Relaxed point defects in MgB2C2 (Ibam)

Each is one defect in a periodic cell, named by the atoms that it adds and removes. Nearby atoms may have rearranged, and its site needn't be the most stable one. Unless it was free, the lattice is the bulk crystal's, which may come from another functional.

One C vacancy (B32C31Mg16, charge +2), loosely relaxed in r2SCAN:
79
Lattice="5.0094 5.4835 -6.6347 5.0094 5.4835 6.6347 5.0094 -5.4835 -6.6347" pbc="T T T"
C 8.47 -0.743 -9.956
B 8.14 0.81 -9.954
B 10.638 1.933 -9.984
C 9.08 2.001 -9.948
Mg 7.536 2.762 -8.304
Mg 12.53 2.768 -8.297
C 6.007 -3.513 -6.641
B 5.543 -2.128 -6.63
B 8.138 -0.689 -6.638
B 6.992 0.733 -6.638
C 8.509 0.764 -6.641
C 5.955 1.857 -6.632
B 9.437 1.992 -6.643
C 10.986 2.025 -6.645
B 5.659 3.479 -6.634
C 9.105 3.514 -6.636
B 10.676 3.584 -6.638
C 6.59 4.684 -6.635
B 8.153 4.672 -6.634
B 13.187 4.683 -6.635
C 11.619 4.767 -6.635
Mg 7.539 2.769 -4.965
Mg 12.531 2.773 -4.978
Mg 5.006 5.389 -4.952
Mg 10.034 5.487 -4.97
Mg 4.946 0.085 -4.918
C 5.961 -1.987 -3.371
C 4.068 1.995 -3.362
C 6.569 6.231 -3.369
B 4.398 -1.924 -3.334
B 6.903 -0.802 -3.339
C 3.457 -0.742 -3.311
C 8.47 -0.743 -3.321
B 3.125 0.809 -3.313
C 6.577 0.752 -3.295
B 8.14 0.811 -3.312
B 5.633 1.94 -3.336
B 10.637 1.933 -3.291
C 9.078 2.002 -3.334
C 5.961 3.49 -3.344
C 10.972 3.493 -3.272
B 4.394 3.551 -3.334
B 9.407 3.558 -3.308
B 6.903 4.678 -3.344
C 8.467 4.741 -3.329
B 11.913 4.679 -3.294
C 11.587 6.233 -3.316
B 8.134 6.293 -3.327
B 10.644 7.424 -3.293
C 9.08 7.478 -3.285
Mg 5.027 0.001 -1.662
Mg 2.543 2.675 -1.729
Mg 7.454 2.729 -1.706
Mg 5.038 5.496 -1.704
Mg 9.954 5.559 -1.712
B 1.899 0.748 -0.001
C 3.45 0.746 0.003
C 8.476 0.784 0.005
B 6.892 0.851 0.004
B 4.348 1.958 0.001
C 5.922 2.036 0.004
B 9.405 1.972 0.001
C 3.941 3.514 -0.002
C 9.068 3.54 0.005
B 5.56 3.57 0.001
C 6.52 4.747 0.001
B 8.089 4.695 0.004
C 8.433 6.218 0.002
B 6.876 6.305 -0.003
B 9.393 7.38 0.001
C 9.109 8.95 0
Mg 2.547 2.682 1.723
Mg 7.456 2.742 1.706
Mg 5.031 5.507 1.703
B 4.394 3.551 3.329
B 6.903 4.679 3.349
C 5.961 3.49 3.356
C 6.568 6.231 3.374
Mg 5.01 5.387 4.952

One B vacancy (B31C32Mg16, charge -3), loosely relaxed in r2SCAN:
79
Lattice="5.0094 5.4835 -6.6347 5.0094 5.4835 6.6347 5.0094 -5.4835 -6.6347" pbc="T T T"
B 10.63 1.935 -9.996
C 8.462 -0.727 -9.859
B 8.128 0.818 -9.924
C 9.067 2.013 -9.797
Mg 9.996 0.245 -8.281
Mg 7.528 3.009 -8.262
Mg 12.551 3.006 -8.305
Mg 7.172 -2.354 -8.084
C 6.617 -0.603 -6.956
C 6.003 -3.624 -6.787
C 11.042 2.051 -6.811
C 11.61 4.782 -6.804
B 6.982 0.851 -6.716
C 5.984 1.999 -6.742
B 5.649 3.503 -6.658
B 10.697 3.583 -6.697
C 6.635 4.631 -6.726
B 8.109 -0.768 -6.595
B 9.487 1.951 -6.56
B 13.181 4.694 -6.588
C 9.146 3.483 -6.464
B 8.185 4.635 -6.534
C 8.559 0.775 -6.435
Mg 5.132 -0.687 -5.344
Mg 7.527 2.502 -4.981
Mg 5.032 5.309 -5.016
Mg 10.037 5.27 -4.988
C 5.949 -1.996 -3.483
C 6.575 0.746 -3.454
C 10.962 3.49 -3.481
C 11.57 6.231 -3.49
B 6.894 -0.798 -3.396
B 5.616 1.923 -3.388
B 10.636 1.934 -3.39
C 5.952 3.478 -3.425
B 11.913 4.677 -3.394
C 6.554 6.221 -3.436
B 4.382 -1.912 -3.254
B 3.123 0.814 -3.259
B 8.13 0.825 -3.252
B 9.396 3.562 -3.275
B 6.888 4.668 -3.344
B 8.121 6.308 -3.274
B 10.622 7.406 -3.344
C 8.464 -0.73 -3.187
C 4.057 2.004 -3.182
C 9.074 2.015 -3.175
B 4.379 3.549 -3.244
C 8.46 4.755 -3.179
C 9.06 7.494 -3.184
C 3.441 -0.734 -3.123
Mg 5.008 0.267 -1.68
Mg 10.039 0.319 -1.598
Mg 7.538 2.972 -1.565
Mg 10.021 5.556 -1.564
C 5.944 2.024 -0.153
C 6.488 4.802 -0.182
B 6.927 0.849 -0.069
B 5.576 3.585 -0.078
B 6.921 6.313 -0.073
B 1.875 0.68 -0.049
B 4.368 1.928 0.038
B 9.49 2.03 0.089
C 4.026 3.487 0.126
B 8.06 4.64 0.108
B 9.424 7.378 0.078
C 9.084 8.957 0.128
C 3.48 0.698 0.168
C 8.491 0.765 0.16
C 8.824 3.397 0.244
C 8.462 6.208 0.197
Mg 2.381 2.506 1.47
Mg 7.451 2.48 1.653
Mg 5.008 5.24 1.653
Mg 7.561 7.969 1.664
C 5.952 3.48 3.211
C 6.558 6.22 3.168
B 6.893 4.671 3.296
B 4.386 3.559 3.367

One B vacancy (B31C32Mg16, charge -2, atomic moments summing to 0.6 μB), loosely relaxed in r2SCAN:
79
Lattice="5.0094 5.4835 -6.6347 5.0094 5.4835 6.6347 5.0094 -5.4835 -6.6347" pbc="T T T"
B 10.63 1.934 -9.995
B 8.128 0.815 -9.914
C 8.46 -0.73 -9.846
C 9.066 2.012 -9.816
Mg 10.003 0.22 -8.283
Mg 7.521 2.98 -8.271
Mg 12.548 2.985 -8.304
Mg 7.188 -2.376 -8.081
C 6.569 -0.637 -6.852
C 6.019 -3.625 -6.759
C 11.034 2.027 -6.801
C 11.612 4.775 -6.789
B 6.956 0.836 -6.696
C 5.973 1.989 -6.746
B 5.651 3.5 -6.665
B 10.698 3.571 -6.695
C 6.64 4.622 -6.748
B 8.095 -0.787 -6.569
B 9.475 1.937 -6.577
B 8.189 4.629 -6.561
B 13.181 4.706 -6.594
C 8.538 0.76 -6.46
C 9.146 3.475 -6.486
Mg 5.11 -0.488 -5.183
Mg 7.531 2.521 -4.995
Mg 5.041 5.318 -5.016
Mg 10.034 5.279 -4.988
C 5.951 -1.998 -3.461
C 10.962 3.489 -3.47
C 11.571 6.23 -3.469
B 6.896 -0.803 -3.376
C 6.568 0.743 -3.446
B 5.611 1.922 -3.385
B 10.632 1.934 -3.389
C 5.951 3.479 -3.424
B 6.887 4.672 -3.353
B 11.909 4.677 -3.381
C 6.555 6.223 -3.43
B 4.385 -1.917 -3.257
B 3.119 0.818 -3.267
B 8.129 0.82 -3.265
B 9.396 3.564 -3.286
B 8.122 6.308 -3.276
B 10.62 7.406 -3.342
C 3.444 -0.734 -3.178
C 8.462 -0.732 -3.186
C 4.053 2.007 -3.185
C 9.07 2.014 -3.203
B 4.378 3.551 -3.241
C 8.458 4.753 -3.186
C 9.059 7.494 -3.186
Mg 4.997 0.245 -1.673
Mg 7.497 2.938 -1.664
Mg 10.053 0.288 -1.613
Mg 10.061 5.574 -1.587
B 6.916 0.847 -0.067
C 5.95 2.025 -0.124
C 6.522 4.774 -0.115
B 6.923 6.305 -0.052
B 1.88 0.669 -0.045
B 4.366 1.931 0.049
B 5.588 3.573 -0.042
C 3.484 0.692 0.136
C 8.478 0.792 0.125
B 9.511 2.014 0.053
C 8.888 3.412 0.145
C 4.034 3.489 0.136
B 8.095 4.659 0.064
B 9.422 7.391 0.061
C 9.089 8.969 0.132
C 8.47 6.207 0.159
Mg 2.352 2.562 1.473
Mg 7.465 2.477 1.688
Mg 4.997 5.26 1.669
Mg 7.554 8.004 1.677
C 5.952 3.479 3.211
C 6.558 6.223 3.175
B 6.891 4.672 3.279
B 4.385 3.555 3.367

One interstitial C atom (B32C33Mg16, charge +2), loosely relaxed in r2SCAN:
81
Lattice="5.0094 5.4835 -6.6347 5.0094 5.4835 6.6347 5.0094 -5.4835 -6.6347" pbc="T T T"
Mg 9.98 0.005 -11.582
C 8.427 -0.703 -9.971
B 8.129 0.841 -9.958
C 9.07 2.039 -9.984
B 10.63 1.981 -10.004
Mg 7.665 2.842 -8.354
Mg 12.476 2.779 -8.308
Mg 7.476 -2.697 -8.25
C 6.59 -0.822 -6.883
B 6.947 0.692 -6.755
C 8.487 0.711 -6.826
C 11.609 4.692 -6.8
C 5.956 -3.567 -6.685
B 5.651 -2.013 -6.745
B 8.16 -0.842 -6.736
B 9.419 1.898 -6.661
B 10.67 3.514 -6.69
B 8.182 4.645 -6.652
B 13.164 4.64 -6.659
C 10.996 1.954 -6.628
C 9.117 3.458 -6.643
C 6.6 4.627 -6.585
B 5.612 3.484 -6.455
C 6.048 1.854 -6.148
Mg 4.913 -0.444 -5.111
Mg 10.073 5.477 -5.032
Mg 12.472 2.715 -4.878
Mg 7.703 3.147 -4.896
C 6.027 1.589 -4.748
C 6.548 0.705 -3.761
C 5.963 -1.957 -3.483
B 6.965 -0.831 -3.527
B 8.184 0.79 -3.452
B 4.388 -1.894 -3.352
B 5.548 2.129 -3.416
C 8.44 4.769 -3.368
C 3.454 -0.698 -3.302
C 8.487 -0.717 -3.314
B 3.099 0.864 -3.295
C 9.014 2.033 -3.3
B 10.597 1.956 -3.307
C 10.939 3.509 -3.316
B 9.385 3.579 -3.303
B 11.89 4.7 -3.348
B 6.861 4.761 -3.263
C 6.575 6.301 -3.334
B 8.14 6.333 -3.313
C 11.567 6.262 -3.349
B 10.638 7.441 -3.247
C 9.073 7.509 -3.205
C 3.996 2.067 -3.112
B 4.349 3.607 -3.129
C 5.911 3.622 -3.039
Mg 4.991 0.23 -1.756
Mg 9.99 5.437 -1.763
Mg 5.065 5.491 -1.687
Mg 7.488 2.779 -1.608
B 6.907 0.767 -0.087
B 1.892 0.736 -0.002
C 3.449 0.712 0.034
C 8.477 0.695 -0.049
B 4.383 1.913 0.049
C 5.957 1.948 0.004
B 9.405 1.879 -0.01
C 9.09 3.439 0.004
B 5.636 3.519 0.049
B 8.144 4.626 -0.018
C 6.593 4.702 -0.007
C 8.516 6.176 -0.003
B 6.93 6.252 -0.016
C 4.076 3.466 0.15
B 9.333 7.405 0.184
C 9.092 8.914 0.172
Mg 2.534 2.578 1.646
Mg 5.053 5.421 1.603
Mg 7.473 2.672 1.676
B 6.897 4.709 3.322
C 6.537 6.255 3.275
C 5.969 3.511 3.41
B 4.409 3.563 3.405
Mg 5.05 5.513 4.96

One interstitial C atom (B32C33Mg16, charge +4), loosely relaxed in r2SCAN:
81
Lattice="5.0094 5.4835 -6.6347 5.0094 5.4835 6.6347 5.0094 -5.4835 -6.6347" pbc="T T T"
C 8.481 -0.751 -9.966
B 8.136 0.812 -9.953
C 8.891 2.2 -9.968
B 10.607 2.023 -9.938
Mg 7.433 2.51 -7.989
C 5.917 -3.52 -6.709
B 5.604 -1.957 -6.656
B 8.099 -0.814 -6.677
C 8.411 0.758 -6.741
B 9.358 1.951 -6.69
C 9.054 3.499 -6.663
C 6.545 -0.775 -6.566
B 6.849 0.766 -6.557
C 10.929 1.971 -6.566
B 10.611 3.534 -6.617
B 8.108 4.679 -6.589
C 11.551 4.717 -6.602
B 13.107 4.674 -6.583
C 5.908 1.96 -6.45
B 5.597 3.532 -6.538
C 6.546 4.712 -6.537
Mg 10.029 0.289 -5.235
Mg 4.944 0.207 -5.118
Mg 12.505 2.763 -4.953
Mg 4.979 5.375 -4.956
Mg 7.539 2.832 -4.944
Mg 10.027 5.456 -4.95
C 9.127 2.006 -3.357
C 2.951 -2.053 -3.326
C 6.341 -2.092 -3.293
B 4.882 -1.781 -3.333
C 3.749 -0.823 -3.341
B 6.631 -0.702 -3.289
C 9.238 -0.601 -3.324
B 3.132 0.644 -3.323
C 6.707 0.712 -3.287
B 8.326 0.724 -3.321
C 4.107 1.869 -3.342
B 5.691 1.912 -3.315
B 10.693 1.962 -3.317
B 4.385 3.488 -3.326
C 5.948 3.462 -3.305
C 10.972 3.528 -3.299
B 9.401 3.574 -3.333
B 6.852 4.682 -3.311
B 11.925 4.694 -3.301
C 8.421 4.758 -3.336
C 6.479 6.254 -3.299
B 8.098 6.291 -3.325
C 11.58 6.253 -3.282
C 9.073 7.519 -3.343
B 10.713 7.493 -3.315
Mg 2.491 2.672 -1.706
Mg 7.544 2.75 -1.727
Mg 4.974 5.32 -1.659
Mg 10.024 5.371 -1.661
Mg 4.948 0.143 -1.486
Mg 7.521 8.031 -1.46
Mg 10.032 0.195 -1.361
C 5.906 1.958 -0.178
B 4.35 1.942 -0.058
C 4.034 3.49 -0.126
B 5.593 3.529 -0.102
C 9.055 3.499 -0.075
B 8.107 4.679 -0.062
C 8.423 6.24 -0.128
B 6.848 0.772 -0.027
B 9.357 1.951 0.008
C 6.544 4.707 -0.028
B 6.861 6.262 -0.026
B 9.362 7.424 0.024
C 9.049 8.977 0.05
B 1.854 0.78 0.058
C 3.416 0.757 0.116
C 8.414 0.762 0.108
Mg 7.441 2.613 1.3
Mg 2.508 2.612 1.429
C 6.529 3.386 3.32
B 3.956 3.468 3.305
B 5.853 4.805 3.316
C 6.576 6.173 3.335

One interstitial C atom (B32C33Mg16, charge -2), loosely relaxed in r2SCAN:
81
Lattice="5.0094 5.4835 -6.6347 5.0094 5.4835 6.6347 5.0094 -5.4835 -6.6347" pbc="T T T"
Mg 10.043 0.216 -11.627
C 9.048 1.941 -10.163
C 8.425 -0.77 -10.068
B 8.104 0.774 -10.053
B 10.59 1.907 -9.914
Mg 7.432 2.352 -8.353
B 8.178 4.66 -7.109
B 8.144 -0.766 -6.656
C 8.476 0.795 -6.728
B 13.146 4.696 -6.677
B 5.644 -1.909 -6.564
B 6.908 0.845 -6.559
B 5.638 3.603 -6.628
C 6.569 4.784 -6.628
C 5.977 -3.453 -6.483
C 6.575 -0.707 -6.503
C 5.968 2.031 -6.544
B 9.422 2 -6.549
C 11.597 4.776 -6.509
C 11.005 2.018 -6.4
C 9.12 3.532 -6.447
B 10.648 3.583 -6.443
Mg 7.496 -2.555 -4.965
Mg 5.022 0.151 -4.977
Mg 12.532 2.977 -4.969
Mg 7.511 3.074 -5.032
Mg 9.861 5.551 -5.039
Mg 10.059 0.161 -4.931
C 3.432 -0.683 -3.623
C 4.02 2.007 -3.479
C 9.007 7.457 -3.464
C 8.421 -0.762 -3.402
B 3.056 0.849 -3.439
C 9.037 1.971 -3.374
B 4.367 3.543 -3.38
C 8.427 4.716 -3.356
B 10.585 7.388 -3.357
B 8.088 0.789 -3.347
B 5.593 1.91 -3.316
B 9.372 3.519 -3.33
B 11.868 4.645 -3.265
B 8.088 6.276 -3.312
B 6.851 -0.86 -3.23
C 6.517 0.712 -3.197
B 10.613 1.888 -3.214
C 5.931 3.458 -3.244
C 10.936 3.454 -3.178
B 6.86 4.655 -3.235
C 6.518 6.194 -3.151
C 11.534 6.198 -3.23
B 4.282 -1.977 -3.14
C 5.91 -2.037 -3.109
C 3.26 -1.213 -2.127
Mg 7.518 2.571 -1.662
Mg 10.002 5.285 -1.664
Mg 5.129 -0.075 -1.566
Mg 2.505 2.493 -1.646
Mg 4.969 5.321 -1.649
Mg 7.479 8.021 -1.639
C 3.465 0.808 -0.155
C 8.482 0.767 -0.116
B 4.398 1.977 -0.06
C 4.073 3.538 -0.104
C 9.083 3.506 -0.087
B 8.143 4.695 -0.05
C 8.481 6.242 -0.112
C 9.07 8.985 -0.078
B 1.92 0.825 0.038
B 9.424 1.956 -0.023
B 5.64 3.587 0.031
B 9.414 7.435 -0.03
B 6.917 0.849 0.063
C 5.976 2.036 0.061
C 6.582 4.768 0.093
B 6.912 6.322 0.074
Mg 7.534 3.02 1.664
B 4.373 3.539 3.207
C 5.906 3.438 3.271
B 6.929 4.575 3.527
C 6.541 6.195 3.533
Mg 4.98 5.31 4.975

One interstitial C atom (B32C33Mg16, charge -4), relaxed in r2SCAN:
81
Lattice="5.0094 5.4835 -6.6347 5.0094 5.4835 6.6347 5.0094 -5.4835 -6.6347" pbc="T T T"
Mg 9.986 0.039 -11.609
B 8.125 0.809 -9.964
B 10.637 1.915 -9.997
C 9.071 1.98 -10.042
C 8.466 -0.75 -9.924
Mg 7.513 2.768 -8.287
Mg 12.515 2.787 -8.286
B 8.086 4.741 -6.853
C 5.963 -3.481 -6.752
C 10.978 2.016 -6.758
B 5.626 -1.952 -6.721
C 6.555 -0.744 -6.689
C 8.464 0.75 -6.689
B 9.394 1.958 -6.719
C 9.057 3.488 -6.742
B 10.612 3.568 -6.711
C 11.547 4.77 -6.686
B 8.127 -0.808 -6.642
B 6.892 0.813 -6.642
B 13.115 4.654 -6.637
C 5.945 1.98 -6.541
B 5.595 3.559 -6.528
C 6.505 4.709 -6.362
Mg 5.032 0.04 -4.982
Mg 9.985 -0.029 -4.986
Mg 7.503 2.991 -5.031
Mg 10.04 5.438 -4.977
C 3.506 -0.781 -3.592
C 6 -2.037 -3.389
B 4.416 -1.928 -3.423
B 10.608 1.924 -3.424
C 9.026 2.031 -3.396
C 10.96 3.499 -3.409
B 9.395 3.564 -3.37
B 6.915 -0.834 -3.328
C 8.484 -0.721 -3.288
C 6.541 0.715 -3.285
B 8.109 0.829 -3.329
B 6.888 4.661 -3.296
B 11.904 4.67 -3.329
C 8.46 4.753 -3.344
C 6.559 6.208 -3.332
C 11.563 6.228 -3.289
B 8.13 6.301 -3.288
B 5.607 1.916 -3.234
C 4.052 1.999 -3.2
B 4.389 3.529 -3.233
C 5.975 3.468 -3.179
B 10.632 7.433 -3.229
C 9.044 7.492 -3.173
B 3.076 0.744 -3.104
C 2.494 0 -1.669
Mg 4.902 0.004 -1.66
Mg 2.501 2.715 -1.655
Mg 7.513 2.695 -1.656
Mg 5.034 5.477 -1.664
Mg 9.986 5.489 -1.664
B 1.925 0.745 -0.225
B 9.419 1.92 -0.084
C 9.049 3.474 -0.13
C 8.484 0.719 -0.049
B 6.915 0.835 -0.003
B 5.63 3.57 0.047
B 8.132 4.665 -0.018
C 6.56 4.76 0.02
C 8.459 6.213 0.032
B 6.886 6.306 -0.01
B 4.418 1.93 0.108
C 6.002 2.037 0.069
C 4.065 3.509 0.091
B 9.391 7.403 0.053
C 9.022 8.939 0.073
C 3.51 0.78 0.268
Mg 2.512 2.497 1.606
Mg 7.521 2.976 1.713
Mg 7.503 7.988 1.714
C 6.51 6.259 3.038
C 5.959 3.478 3.449
B 4.406 3.562 3.408
B 6.936 4.738 3.539
Mg 5.106 5.476 4.976

One interstitial C atom (B32C33Mg16, charge +1, atomic moments summing to 0.6 μB), loosely relaxed in r2SCAN:
81
Lattice="5.0094 5.4835 -6.6347 5.0094 5.4835 6.6347 5.0094 -5.4835 -6.6347" pbc="T T T"
B 10.615 1.972 -9.999
B 8.117 0.841 -9.887
C 9.054 2.038 -9.865
C 8.426 -0.7 -9.84
Mg 7.486 -2.584 -8.272
Mg 10.063 0.108 -8.319
Mg 12.486 2.921 -8.305
Mg 7.604 2.955 -8.293
C 6.608 -0.802 -6.897
C 5.979 -3.538 -6.756
B 5.659 -1.986 -6.754
B 6.994 0.715 -6.774
C 11.624 4.696 -6.822
B 8.174 -0.857 -6.676
C 8.531 0.683 -6.701
C 11.011 1.969 -6.698
B 10.675 3.521 -6.694
C 6.606 4.678 -6.677
B 9.442 1.894 -6.617
C 9.119 3.458 -6.554
B 13.182 4.622 -6.591
B 8.187 4.652 -6.608
B 5.647 3.522 -6.536
C 6.063 1.918 -6.365
Mg 4.894 -0.475 -5.053
Mg 10.07 5.329 -5.014
C 5.894 1.513 -4.923
Mg 7.649 2.985 -4.881
Mg 4.973 5.323 -4.929
C 6.596 0.72 -3.865
B 5.518 2.091 -3.553
C 5.946 -1.972 -3.487
B 6.924 -0.823 -3.538
B 8.152 0.826 -3.455
C 10.947 3.507 -3.408
C 6.56 6.288 -3.397
C 11.555 6.259 -3.39
B 4.374 -1.903 -3.284
B 3.088 0.857 -3.251
C 9.025 2.041 -3.251
B 10.599 1.956 -3.347
B 9.389 3.587 -3.294
B 6.859 4.75 -3.313
B 11.89 4.701 -3.344
C 8.44 4.772 -3.287
B 8.125 6.336 -3.276
B 10.62 7.444 -3.283
C 3.443 -0.703 -3.214
C 8.453 -0.702 -3.244
C 5.915 3.588 -3.219
C 3.994 2.055 -3.077
B 4.352 3.596 -3.128
C 9.059 7.515 -3.142
Mg 5.009 0.319 -1.753
Mg 10.024 0.148 -1.679
Mg 9.978 5.573 -1.707
Mg 7.483 2.905 -1.649
B 6.933 0.765 -0.097
C 5.984 1.953 -0.093
C 6.585 4.706 -0.092
B 1.913 0.764 -0.031
B 9.427 1.881 0.023
B 5.646 3.516 -0.002
B 8.142 4.623 0.006
B 6.941 6.26 -0.05
C 3.474 0.711 0.112
C 8.499 0.688 0.065
B 4.411 1.903 0.068
C 9.095 3.437 0.059
C 8.505 6.164 0.064
C 4.089 3.444 0.187
B 9.413 7.359 0.212
C 9.118 8.909 0.249
Mg 2.52 2.513 1.647
Mg 5.04 5.289 1.619
Mg 7.487 2.538 1.668
Mg 7.48 8.068 1.721
C 6.529 6.247 3.232
C 5.948 3.512 3.312
B 6.885 4.703 3.306
B 4.383 3.582 3.422

One interstitial C atom (B32C33Mg16, charge +3, atomic moments summing to 0.5 μB), loosely relaxed in r2SCAN:
81
Lattice="5.0094 5.4835 -6.6347 5.0094 5.4835 6.6347 5.0094 -5.4835 -6.6347" pbc="T T T"
C 8.496 -0.755 -9.963
B 8.141 0.809 -9.954
C 8.914 2.192 -9.96
B 10.602 2.029 -9.938
Mg 7.417 2.531 -8.009
C 5.911 -3.513 -6.71
B 5.587 -1.947 -6.662
B 8.085 -0.815 -6.676
C 8.405 0.755 -6.733
B 9.351 1.949 -6.683
C 6.527 -0.767 -6.584
B 6.843 0.776 -6.57
C 10.922 1.976 -6.569
C 9.037 3.493 -6.647
B 10.595 3.541 -6.612
B 8.096 4.675 -6.59
C 11.535 4.723 -6.608
B 13.095 4.673 -6.586
C 5.905 1.968 -6.455
B 5.586 3.536 -6.542
C 6.535 4.717 -6.542
Mg 10.03 0.279 -5.226
Mg 4.953 0.183 -5.109
Mg 4.981 5.391 -4.952
Mg 7.542 2.818 -4.942
Mg 12.511 2.752 -4.945
Mg 10.035 5.477 -4.943
C 9.142 2.009 -3.353
C 2.959 -2.067 -3.322
C 6.408 -2.101 -3.305
B 4.926 -1.784 -3.336
C 3.777 -0.84 -3.333
B 6.691 -0.713 -3.29
C 9.224 -0.609 -3.323
B 3.144 0.628 -3.325
C 6.721 0.711 -3.288
B 8.336 0.732 -3.32
C 4.113 1.867 -3.337
B 5.701 1.901 -3.313
B 10.71 1.954 -3.319
B 4.398 3.488 -3.324
C 5.964 3.454 -3.307
C 10.99 3.521 -3.303
B 9.416 3.577 -3.332
B 6.863 4.68 -3.312
B 11.933 4.698 -3.304
C 8.437 4.76 -3.335
C 11.585 6.248 -3.289
C 6.485 6.25 -3.303
B 8.099 6.295 -3.324
C 9.077 7.518 -3.333
B 10.706 7.503 -3.314
Mg 2.496 2.676 -1.711
Mg 7.543 2.747 -1.723
Mg 4.977 5.345 -1.666
Mg 10.034 5.404 -1.674
Mg 4.953 0.132 -1.503
Mg 7.516 8.041 -1.451
Mg 10.03 0.198 -1.375
C 5.903 1.966 -0.172
B 4.344 1.941 -0.055
C 4.022 3.488 -0.108
B 5.582 3.535 -0.093
C 9.036 3.492 -0.07
B 8.095 4.674 -0.062
C 8.42 6.236 -0.111
B 6.841 0.78 -0.027
B 9.35 1.948 0.009
C 6.533 4.715 -0.039
B 6.856 6.268 -0.029
B 9.357 7.423 0.031
B 1.846 0.784 0.05
C 3.409 0.754 0.101
C 8.406 0.759 0.101
C 9.036 8.975 0.052
Mg 7.422 2.619 1.331
Mg 2.497 2.617 1.422
C 6.516 3.381 3.318
B 3.864 3.469 3.305
B 5.84 4.787 3.316
C 6.588 6.161 3.328

One interstitial C atom (B32C33Mg16, charge -1, atomic moments summing to 0.6 μB), loosely relaxed in r2SCAN:
81
Lattice="5.0094 5.4835 -6.6347 5.0094 5.4835 6.6347 5.0094 -5.4835 -6.6347" pbc="T T T"
Mg 10.052 0.211 -11.622
C 9.049 1.945 -10.159
C 8.426 -0.767 -10.077
B 8.108 0.776 -10.053
B 10.593 1.916 -9.908
Mg 7.473 2.317 -8.32
B 8.154 4.639 -7.102
B 8.147 -0.781 -6.661
C 8.479 0.781 -6.73
B 13.149 4.688 -6.668
B 5.646 -1.92 -6.558
B 9.424 1.985 -6.564
B 5.635 3.587 -6.633
C 6.562 4.772 -6.627
C 5.979 -3.463 -6.483
C 6.582 -0.722 -6.484
B 6.91 0.831 -6.548
C 5.97 2.018 -6.54
C 9.118 3.521 -6.48
C 11.6 4.768 -6.492
C 11.003 2.009 -6.394
B 10.648 3.575 -6.447
Mg 7.486 -2.534 -4.966
Mg 5.027 0.165 -4.986
Mg 10.041 0.193 -4.95
Mg 12.531 2.987 -4.973
Mg 7.509 3.072 -5.029
Mg 9.879 5.557 -5.029
C 3.436 -0.664 -3.56
C 4.02 2.013 -3.49
C 9.024 7.466 -3.479
C 8.416 -0.756 -3.415
B 8.086 0.797 -3.352
B 3.041 0.878 -3.433
C 9.032 1.981 -3.386
B 4.37 3.549 -3.392
C 8.429 4.727 -3.37
B 5.593 1.921 -3.311
B 9.367 3.53 -3.33
B 11.87 4.651 -3.264
B 8.091 6.283 -3.326
B 10.593 7.389 -3.348
B 4.282 -1.983 -3.15
B 6.842 -0.845 -3.233
C 6.519 0.723 -3.191
B 10.6 1.911 -3.219
C 5.93 3.467 -3.246
C 10.932 3.466 -3.168
B 6.863 4.664 -3.242
C 6.526 6.206 -3.153
C 11.54 6.204 -3.223
C 5.901 -2.025 -3.093
C 3.256 -1.208 -2.149
Mg 7.517 2.576 -1.663
Mg 4.977 5.303 -1.656
Mg 10.006 5.271 -1.657
Mg 2.5 2.519 -1.641
Mg 7.472 8.023 -1.625
Mg 5.176 -0.073 -1.542
C 3.463 0.784 -0.188
C 8.484 0.761 -0.1
B 4.399 1.961 -0.075
C 4.074 3.519 -0.116
C 9.085 3.5 -0.083
C 8.483 6.234 -0.122
C 9.07 8.977 -0.093
B 1.914 0.812 0.024
B 9.426 1.951 -0.019
B 5.64 3.574 0.031
B 8.145 4.688 -0.048
B 9.415 7.427 -0.038
B 6.923 0.84 0.076
C 5.975 2.024 0.065
C 6.582 4.758 0.1
B 6.913 6.312 0.076
Mg 7.542 2.977 1.646
B 4.358 3.542 3.213
C 5.914 3.454 3.297
B 6.869 4.626 3.508
C 6.532 6.215 3.521
Mg 4.96 5.331 4.996

One interstitial Mg atom (B32C32Mg17, charge +2), loosely relaxed in r2SCAN:
81
Lattice="5.0094 5.4835 -6.6347 5.0094 5.4835 6.6347 5.0094 -5.4835 -6.6347" pbc="T T T"
Mg 10.036 0.033 -11.61
B 10.663 1.917 -9.998
B 8.147 0.807 -9.901
C 8.486 -0.735 -9.828
C 9.099 1.984 -9.846
Mg 12.505 2.902 -8.364
Mg 10.043 0.186 -8.295
Mg 7.544 2.923 -8.339
Mg 7.519 -2.561 -8.249
C 5.95 1.993 -6.914
B 5.649 3.576 -6.85
C 5.965 -3.501 -6.752
C 10.965 1.973 -6.836
C 6.58 4.748 -6.764
B 5.646 -1.955 -6.702
C 6.579 -0.752 -6.736
B 6.901 0.807 -6.695
B 9.403 1.92 -6.656
B 10.641 3.533 -6.737
C 11.584 4.719 -6.707
B 8.143 -0.814 -6.551
C 9.084 3.477 -6.595
B 8.139 4.67 -6.601
B 13.144 4.662 -6.619
C 8.46 0.746 -6.474
Mg 5.025 -0.489 -4.979
Mg 5.022 2.428 -4.977
Mg 12.216 2.553 -5.045
Mg 10.038 5.322 -4.976
Mg 7.851 2.562 -4.917
C 6.596 6.211 -3.454
C 5.977 -2.013 -3.433
C 6.589 0.729 -3.388
C 10.99 3.478 -3.357
C 11.599 6.219 -3.44
B 10.656 7.408 -3.378
B 4.409 -1.953 -3.252
B 6.925 -0.826 -3.344
B 3.155 0.811 -3.262
B 10.669 1.921 -3.306
C 5.982 3.465 -3.261
B 6.929 4.665 -3.333
C 8.489 4.719 -3.255
B 11.934 4.672 -3.348
B 8.163 6.276 -3.312
C 3.476 -0.75 -3.223
C 8.481 -0.761 -3.198
B 8.165 0.784 -3.239
B 9.433 3.536 -3.223
C 9.096 7.468 -3.22
C 9.109 1.975 -3.125
B 4.407 3.578 -3.099
B 5.707 1.892 -3.039
C 4.107 1.994 -3.036
Mg 10.03 0.185 -1.665
Mg 10.087 5.565 -1.723
Mg 4.975 0.084 -1.601
Mg 7.565 2.901 -1.589
B 9.358 7.374 -0.278
B 1.91 0.805 -0.057
C 5.969 1.983 -0.105
C 6.581 4.721 -0.128
B 6.899 6.265 -0.091
C 9.082 8.946 -0.05
B 6.901 0.79 -0.014
B 9.41 1.915 0.041
B 5.636 3.53 -0.042
B 8.137 4.654 0.024
C 3.466 0.733 0.127
C 8.468 0.724 0.135
B 4.407 1.925 0.056
C 4.075 3.478 0.14
C 9.086 3.468 0.114
C 8.473 6.207 0.062
Mg 2.534 2.536 1.649
Mg 7.521 2.533 1.659
Mg 5.026 5.236 1.657
C 5.978 3.481 3.177
B 6.922 4.672 3.234
C 6.603 6.232 3.15
B 4.418 3.534 3.355
